Relaxed crystal structures

KBiF6 (P42/mcm), relaxed in r2SCAN+rVV10:
{"group": "P4_2/mcm", "cell": {"a": 5.363, "c": 9.402}, "sites": [["K", "2b", 0, 0, 0.25], ["Bi", "2c", 0.5, 0.5, 0], ["F", "4i", 0.2342, 0.2342, 0], ["F", "8o", 0.3103, 0.3103, 0.3526]]}
